Relaxed structures from a DFT study of one Ta atom on free-standing monolayer h-BN with a single B vacancy whose 3 rim atoms are replaced by O

They can include metastable forms and reference structures, such as a clean host or a free molecule. Learned potentials proposed many of the starting structures, and made any amorphous part.

A slab (B35N33O3Ta, net moment 1 μB), relaxed in r2SCAN+rVV10:
72
Lattice="14.9964 0 0 -7.4982 12.9873 0 0 0 14" pbc="T T F"
O 6.173 12.244 6.01
N 12.526 1.433 6.234
B 4.999 12.958 6.223
N 10.006 1.438 6.304
B 8.751 2.159 6.34
B 11.259 2.155 6.266
N -1.247 3.611 6.331
N 8.748 3.602 6.327
N 11.253 3.599 6.268
B 9.998 4.322 6.289
B 12.494 4.329 6.283
N -2.493 5.766 6.28
N 10.001 5.765 6.279
B -1.244 6.489 6.33
B 8.749 6.492 6.316
B 11.251 6.484 6.27
N -3.737 7.924 6.268
N -1.239 7.928 6.334
N 8.754 7.934 6.304
B -2.489 8.646 6.309
B 10.009 8.637 6.284
N -4.971 10.08 6.321
N -2.485 10.091 6.342
N 7.496 1.439 6.391
B -1.252 2.185 6.372
B 6.244 2.159 6.436
N 6.246 3.6 6.435
B 0.001 4.333 6.405
B 7.498 4.327 6.378
N 0.006 5.767 6.388
N 7.5 5.769 6.373
B 1.258 6.491 6.437
B 6.253 6.502 6.443
N 1.258 7.93 6.437
B 0.011 8.652 6.389
B 7.505 8.678 6.378
N 0.01 10.095 6.393
N 7.526 10.121 6.394
B -6.215 10.771 6.435
B -3.73 10.802 6.37
B -1.237 10.815 6.379
B 1.263 10.817 6.419
N -3.747 12.251 6.447
N -1.248 12.26 6.403
N 1.254 12.263 6.402
N 3.752 12.261 6.374
B -2.495 12.979 6.442
B 0.005 12.982 6.399
B 2.506 12.981 6.366
N 4.984 1.432 6.481
B 3.727 2.143 6.531
N 1.246 3.598 6.481
N 3.74 3.588 6.512
B 2.503 4.326 6.492
B 4.997 4.322 6.477
N 2.505 5.765 6.475
N 5.002 5.766 6.48
B 3.758 6.497 6.491
N 3.759 7.938 6.509
N 6.26 7.944 6.471
B 2.511 8.655 6.479
B 5.012 8.682 6.543
N 2.507 10.096 6.463
B 3.768 10.81 6.491
N 2.451 1.403 6.594
O -0.026 1.525 6.596
B 1.223 2.17 6.564
N 5.007 10.112 6.619
B -4.992 12.943 6.573
B 6.272 10.906 6.714
O -6.165 12.176 6.671
Ta 7.063 12.674 7.99

A slab (B35N33O3Ta, net moment 5 μB), relaxed in r2SCAN+rVV10:
72
Lattice="14.9964 0 0 -7.4982 12.9873 0 0 0 14" pbc="T T F"
O 6.165 12.249 6.011
N 12.519 1.438 6.234
B 4.991 12.964 6.222
N 9.999 1.444 6.304
B 8.744 2.164 6.339
B 11.252 2.16 6.266
N -1.254 3.617 6.331
N 8.741 3.607 6.325
N 11.246 3.604 6.267
B 9.991 4.328 6.288
B 12.486 4.334 6.281
N -2.5 5.771 6.278
N 9.994 5.77 6.277
B -1.251 6.494 6.329
B 8.741 6.497 6.314
B 11.244 6.489 6.267
N -3.744 7.929 6.265
N -1.247 7.934 6.332
N 8.747 7.94 6.301
B 10.001 8.642 6.282
B -2.496 8.651 6.306
N -4.978 10.085 6.319
N -2.492 10.096 6.34
B 7.497 0 6.399
N 7.489 1.444 6.391
B -1.26 2.191 6.372
B 6.237 2.164 6.436
N 6.238 3.605 6.435
B -0.006 4.338 6.404
B 7.49 4.332 6.377
N -0.001 5.772 6.387
N 7.493 5.774 6.372
B 1.251 6.496 6.436
B 6.246 6.508 6.442
N 1.25 7.935 6.437
B 0.004 8.657 6.388
B 7.498 8.683 6.377
N 0.002 10.1 6.391
N 7.519 10.126 6.395
B -6.222 10.776 6.435
B -3.737 10.807 6.369
B -1.244 10.82 6.378
B 1.255 10.822 6.419
N -3.754 12.255 6.448
N -1.255 12.265 6.403
N 1.247 12.268 6.402
N 3.744 12.266 6.374
B -2.502 12.984 6.442
B 2.499 12.986 6.366
N 4.977 1.437 6.481
B 3.72 2.148 6.532
N 1.239 3.603 6.481
N 3.733 3.593 6.513
B 2.496 4.331 6.492
B 4.99 4.328 6.477
N 2.497 5.77 6.475
N 4.995 5.771 6.48
B 3.751 6.503 6.491
N 3.752 7.943 6.509
N 6.253 7.949 6.47
B 2.504 8.661 6.479
B 5.005 8.687 6.543
N 2.5 10.102 6.462
B 3.761 10.815 6.492
N 2.444 1.409 6.594
O -0.033 1.53 6.597
B 1.217 2.175 6.564
N 5 10.117 6.62
B -4.999 12.948 6.573
B 6.266 10.911 6.715
O -6.172 12.181 6.668
Ta 7.054 12.681 7.989

A slab (B35N33O3Ta, net moment 3 μB), relaxed in r2SCAN+rVV10:
72
Lattice="14.9964 0 0 -7.4982 12.9873 0 0 0 14" pbc="T T F"
O -6.175 12.254 6.011
N 2.468 1.442 6.233
B -5.001 12.969 6.221
N 4.988 1.448 6.305
B 3.735 2.165 6.266
B 6.242 2.169 6.341
N 1.244 3.621 6.331
N 3.741 3.609 6.268
N 6.246 3.612 6.327
B 2.5 4.339 6.283
B 4.996 4.332 6.289
N 2.49 5.776 6.282
N 4.993 5.775 6.279
B 1.241 6.498 6.334
B 3.742 6.494 6.27
B 6.245 6.502 6.316
N 1.237 7.938 6.34
N 3.734 7.934 6.27
N 6.239 7.944 6.303
B 4.985 8.647 6.284
B 2.486 8.656 6.313
N 2.482 10.1 6.347
N 4.968 10.09 6.321
B 4.989 0.003 6.368
B 7.49 0.005 6.405
B 9.99 0.001 6.446
N 7.497 1.449 6.394
B 1.249 2.195 6.37
B 8.75 2.169 6.439
N 8.748 3.61 6.438
B -0.004 4.343 6.407
B 7.496 4.337 6.379
N -0.009 5.777 6.392
N 7.494 5.779 6.374
B -1.261 6.501 6.443
B 8.74 6.513 6.446
N -1.26 7.94 6.445
B -0.014 8.662 6.396
B 7.488 8.688 6.378
N -0.013 10.105 6.401
N 7.468 10.131 6.394
B -1.265 10.827 6.427
B 1.234 10.825 6.385
B 3.728 10.812 6.372
B 6.212 10.781 6.434
N -3.754 12.271 6.375
N -1.257 12.273 6.408
N 1.245 12.27 6.409
N 10.01 1.442 6.484
B 11.266 2.153 6.534
N -1.248 3.608 6.483
N 11.254 3.598 6.516
B 9.996 4.332 6.481
B 12.491 4.335 6.496
N -2.507 5.775 6.481
N 9.991 5.776 6.484
B 11.236 6.507 6.497
N -3.762 7.948 6.515
N 8.734 7.954 6.474
B -5.015 8.692 6.548
B -2.514 8.665 6.487
N -2.51 10.106 6.47
B -3.771 10.82 6.496
N 3.744 12.26 6.451
N 12.542 1.413 6.595
O 0.024 1.534 6.594
B -1.226 2.179 6.564
N -5.01 10.122 6.623
B 4.99 12.953 6.574
B -6.277 10.916 6.716
O 6.162 12.186 6.669
Ta -7.06 12.686 7.989

A slab (B35N33O3Ta, net moment 3 μB), relaxed in r2SCAN+rVV10:
72
Lattice="14.9964 0 0 -7.4982 12.9873 0 0 0 14" pbc="T T F"
O 6.405 11.096 5.754
Ta 6.896 12.687 6.461
B 6.294 10.744 7.283
B 12.475 0.106 7.359
N 5.008 10.114 7.646
O -6.186 12.196 7.613
N 3.752 12.311 7.583
O -0.053 1.564 7.684
B 3.775 10.859 7.656
B 10.012 0.022 7.809
N 2.428 1.425 7.771
B 1.205 2.203 7.805
B 5.003 8.694 7.838
N 2.513 10.133 7.825
N 7.544 10.081 7.776
B 8.772 10.77 7.834
B -5.007 12.962 7.772
B 4.993 0.013 7.931
B 7.501 0.018 7.942
N 4.967 1.453 7.906
N 12.495 1.496 7.908
B 3.711 2.165 7.867
B 13.699 2.242 7.918
N 1.229 3.624 7.949
N 3.723 3.607 7.921
N 6.252 7.95 7.936
N 3.752 7.958 7.924
B 2.51 8.693 7.915
B 1.265 10.847 7.894
N -3.763 12.272 7.913
N 1.253 12.291 7.887
N 7.483 1.462 7.969
N 9.993 1.469 7.951
B 6.231 2.178 7.962
B 8.742 2.18 8.017
B 11.24 2.192 8.042
N 6.231 3.618 8.003
B 4.984 4.34 7.973
B 2.489 4.35 7.957
N 2.494 5.789 7.995
N 4.989 5.782 7.987
B 1.252 6.525 8.041
B 3.748 6.519 7.97
B 6.242 6.513 8.015
N 1.256 7.964 8.012
B 7.511 8.659 7.965
N 0.008 10.125 7.994
B -3.74 10.824 8.021
B -1.241 10.841 8.015
N -1.257 12.284 7.965
N 8.736 3.623 8.118
N -1.259 3.651 8.112
B 7.486 4.342 8.082
B -0.011 4.368 8.061
N 0 5.801 8.111
N 7.489 5.784 8.108
N 8.753 7.941 8.145
N -1.244 7.961 8.148
B 0.008 8.684 8.051
N -4.983 10.103 8.056
N -2.493 10.118 8.083
N 11.238 3.632 8.194
B 9.985 4.345 8.193
B -2.518 4.361 8.198
N -2.501 5.798 8.241
N 9.992 5.786 8.238
B -3.755 6.511 8.246
B -1.252 6.521 8.175
B 8.741 6.502 8.174
N -3.744 7.952 8.22
B -4.996 8.657 8.154
B -2.495 8.675 8.158

A slab (B35N33O3Ta, net moment 3 μB), relaxed in r2SCAN+rVV10:
72
Lattice="14.9964 0 0 -7.4982 12.9873 0 0 0 14" pbc="T T F"
O 6.384 11.929 5.566
B 6.211 10.678 6.077
N 7.483 9.993 6.408
N 4.961 10.062 6.468
B 8.715 10.763 6.459
B 4.977 8.638 6.705
B 7.48 8.587 6.702
N 6.224 7.896 6.765
N 8.739 7.91 6.849
N -5.026 10.108 6.766
B 3.776 10.828 6.841
B 6.235 6.47 6.945
N 3.736 7.932 6.898
B 2.494 8.672 6.936
B 9.98 8.66 6.856
N 2.508 10.114 6.936
N 4.986 5.761 7.035
N 7.49 5.755 7.024
B 3.743 6.499 7.016
B 8.741 6.476 6.987
N -3.768 7.945 6.991
N 1.24 7.955 7.019
B -2.523 8.679 7.03
B -0.012 8.678 7.048
B 4.995 4.327 7.147
B 7.495 4.316 7.135
N -2.512 5.792 7.143
N -0.011 5.801 7.145
N 2.491 5.79 7.112
N 9.992 5.765 7.08
B -1.266 6.521 7.112
B 1.243 6.519 7.089
B 11.23 6.506 7.07
N -1.267 7.959 7.058
N -2.532 10.121 7.075
N -0.009 10.117 7.077
B -3.801 10.839 7.083
B -1.269 10.832 7.125
B 1.256 10.83 7.059
N 1.268 12.269 7.137
N 7.499 1.438 7.235
B 6.243 2.156 7.248
B 8.757 2.151 7.233
N 3.74 3.618 7.221
N 6.242 3.599 7.183
N 8.749 3.597 7.19
N 11.249 3.61 7.233
B 9.993 4.325 7.168
B -0.008 4.373 7.233
B 2.504 4.359 7.208
B 12.478 4.357 7.223
N -1.263 12.272 7.192
N 3.817 12.252 7.152
Ta 7.451 12.47 7.188
B 0.005 12.983 7.191
B 2.546 12.97 7.187
N 4.983 1.444 7.317
N 10.018 1.433 7.262
O -0.002 1.574 7.319
B -1.281 2.229 7.343
B 3.742 2.181 7.323
B 11.259 2.162 7.285
N -1.256 3.647 7.283
N 1.244 3.65 7.279
B -2.525 12.981 7.296
N 12.526 1.447 7.372
B 1.271 2.235 7.371
N -3.789 12.263 7.379
B 5.092 12.944 7.416
N 2.479 1.479 7.457
B 2.511 0.03 7.726
O -6.07 12.528 8.434
